Relaxed structures: Im-3m Nb(100) on P63/mmc GaSe(0001)

8 cells of Nb(100) on 7 of GaSe(0001), with [010] along [1-100]; the film is strained by −0.2% and −1.2% in the plane and +1.0% along its normal. The learned potential PET-MAD placed the film on the substrate, for up to three pairs of terminations. DFT then relaxed up to 6 Å on each side of the interface, with the rest of the substrate held and the rest of the film rigid, and the same atoms of each slab alone.

The interface (Ga42Nb56Se42), relaxed in r2SCAN+rVV10:
140
Lattice="0 6.5082 0 -13.1512 -3.2541 0 0 0 46.08" pbc="T T F"
Se -9.395 -1.081 6.711
Se -5.637 -1.081 6.711
Se -11.274 2.173 6.711
Se -7.516 2.173 6.711
Se -3.759 2.173 6.711
Se -0.001 2.173 6.711
Se -1.88 5.427 6.711
Ga -11.275 -2.167 7.874
Ga -9.396 1.087 7.874
Ga -5.638 1.087 7.874
Ga -1.881 1.087 7.874
Ga -7.517 4.341 7.874
Ga -3.76 4.341 7.874
Ga -0.002 4.341 7.874
Ga -11.271 -2.17 10.315
Ga -9.393 1.085 10.315
Ga -5.635 1.085 10.315
Ga -1.878 1.084 10.315
Ga -7.514 4.339 10.315
Ga -3.756 4.339 10.315
Ga 0.001 4.339 10.315
Se -9.394 -1.085 11.476
Se -5.636 -1.085 11.476
Se -11.273 2.169 11.476
Se -7.515 2.169 11.476
Se -3.757 2.169 11.476
Se 0 2.169 11.476
Se -1.879 5.423 11.476
Se -11.273 -2.169 14.736
Se -9.394 1.085 14.736
Se -5.636 1.085 14.736
Se -1.879 1.085 14.736
Se -7.515 4.339 14.736
Se -3.757 4.339 14.736
Se 0 4.339 14.736
Ga -9.394 -1.085 15.896
Ga -5.636 -1.085 15.896
Ga -11.273 2.169 15.896
Ga -7.515 2.169 15.896
Ga -3.757 2.169 15.896
Ga 0 2.169 15.896
Ga -1.879 5.423 15.896
Ga -9.394 -1.085 18.329
Ga -5.636 -1.085 18.329
Ga -11.273 2.169 18.329
Ga -7.515 2.169 18.329
Ga -3.757 2.169 18.329
Ga 0 2.169 18.329
Ga -1.879 5.423 18.329
Se -11.273 -2.169 19.488
Se -9.394 1.085 19.488
Se -5.636 1.085 19.488
Se -1.879 1.085 19.488
Se -7.515 4.339 19.488
Se -3.757 4.339 19.488
Se 0 4.339 19.488
Se -9.394 -1.085 22.748
Se -5.636 -1.085 22.748
Se -11.273 2.169 22.748
Se -7.515 2.169 22.748
Se -3.757 2.169 22.748
Se 0 2.169 22.748
Se -1.879 5.423 22.748
Ga -11.277 -2.132 23.758
Ga -5.617 1.116 23.86
Ga -7.533 4.322 23.931
Ga -3.723 4.37 23.938
Ga -0.041 4.285 23.985
Ga -9.396 1.042 24.057
Ga -1.926 1.052 24.082
Ga -11.495 1.534 25.732
Ga -7.646 0.512 25.988
Ga -11.325 -2.509 26.09
Ga -5.945 2.418 26.061
Ga -3.498 3.271 26.135
Ga -7.302 4.541 26.449
Ga -2.361 1.004 26.743
Se -0.005 1.382 27.489
Se -9.538 -1.993 27.565
Se -4.964 1.32 28.342
Se -4.824 4.594 28.344
Se -1.493 4.572 28.329
Se -11.402 1.246 28.434
Se -8.192 1.289 28.468
Nb -3.151 -0.235 29.399
Nb -3.156 2.894 29.44
Nb -6.505 -0.352 29.62
Nb -13.045 3.013 29.613
Nb -6.529 3.008 29.59
Nb -13.07 -0.381 29.662
Nb -9.787 -0.421 29.706
Nb -9.794 2.972 29.693
Nb -4.853 1.329 31.207
Nb -1.568 1.306 31.218
Nb -4.799 4.577 31.214
Nb -1.553 4.575 31.222
Nb -11.429 -1.965 31.327
Nb -8.125 -1.959 31.305
Nb -11.424 1.29 31.31
Nb -8.13 1.296 31.323
Nb -3.199 2.946 32.847
Nb -13.069 -0.317 32.902
Nb -9.765 -0.331 32.934
Nb -6.457 -0.315 32.892
Nb -3.195 -0.316 32.853
Nb -13.066 2.926 32.9
Nb -9.764 2.92 32.934
Nb -6.464 2.936 32.895
Nb -11.405 -1.947 34.561
Nb -8.117 -1.947 34.561
Nb -11.405 1.307 34.561
Nb -8.117 1.307 34.561
Nb -4.829 1.307 34.561
Nb -1.541 1.307 34.561
Nb -4.829 4.561 34.561
Nb -1.541 4.561 34.561
Nb -13.049 -0.32 36.237
Nb -9.761 -0.32 36.237
Nb -6.473 -0.32 36.237
Nb -3.185 -0.32 36.237
Nb -13.049 2.934 36.237
Nb -9.761 2.934 36.237
Nb -6.473 2.934 36.237
Nb -3.185 2.934 36.237
Nb -11.406 -1.95 37.905
Nb -8.118 -1.95 37.905
Nb -11.406 1.304 37.905
Nb -8.118 1.304 37.905
Nb -4.831 1.304 37.905
Nb -1.543 1.304 37.905
Nb -4.831 4.558 37.905
Nb -1.543 4.558 37.905
Nb -13.052 -0.326 39.392
Nb -9.764 -0.326 39.392
Nb -6.476 -0.326 39.392
Nb -3.189 -0.326 39.392
Nb -13.052 2.928 39.392
Nb -9.764 2.928 39.392
Nb -6.476 2.928 39.392
Nb -3.189 2.928 39.392

The strained slab of Im-3m Nb(100) alone (Nb56), relaxed in r2SCAN+rVV10:
56
Lattice="0 6.5082 0 -13.1512 -3.2541 0 0 0 23.04" pbc="T T F"
Nb -13.039 -0.311 6.716
Nb -9.751 -0.311 6.716
Nb -6.463 -0.311 6.716
Nb -3.175 -0.311 6.716
Nb -13.039 2.943 6.716
Nb -9.751 2.943 6.716
Nb -6.463 2.943 6.716
Nb -3.175 2.943 6.716
Nb -11.395 -1.936 8.181
Nb -8.107 -1.936 8.181
Nb -11.395 1.318 8.181
Nb -8.107 1.318 8.181
Nb -4.819 1.318 8.181
Nb -1.532 1.318 8.181
Nb -4.819 4.572 8.181
Nb -1.532 4.572 8.181
Nb -13.038 -0.308 9.836
Nb -9.751 -0.308 9.836
Nb -6.463 -0.308 9.836
Nb -3.175 -0.308 9.836
Nb -13.038 2.946 9.836
Nb -9.751 2.946 9.836
Nb -6.463 2.946 9.836
Nb -3.175 2.946 9.836
Nb -11.393 -1.934 11.517
Nb -8.106 -1.934 11.517
Nb -11.393 1.32 11.517
Nb -8.106 1.32 11.517
Nb -4.818 1.32 11.517
Nb -1.53 1.32 11.517
Nb -4.818 4.574 11.517
Nb -1.53 4.574 11.517
Nb -13.037 -0.306 13.193
Nb -9.749 -0.306 13.193
Nb -6.462 -0.306 13.193
Nb -3.174 -0.306 13.193
Nb -13.037 2.948 13.193
Nb -9.749 2.948 13.193
Nb -6.462 2.948 13.193
Nb -3.174 2.948 13.193
Nb -11.395 -1.936 14.861
Nb -8.107 -1.936 14.861
Nb -11.395 1.318 14.861
Nb -8.107 1.318 14.861
Nb -4.819 1.318 14.861
Nb -1.531 1.318 14.861
Nb -4.819 4.572 14.861
Nb -1.531 4.572 14.861
Nb -13.041 -0.312 16.348
Nb -9.753 -0.312 16.348
Nb -6.465 -0.312 16.348
Nb -3.177 -0.312 16.348
Nb -13.041 2.942 16.348
Nb -9.753 2.942 16.348
Nb -6.465 2.942 16.348
Nb -3.177 2.942 16.348
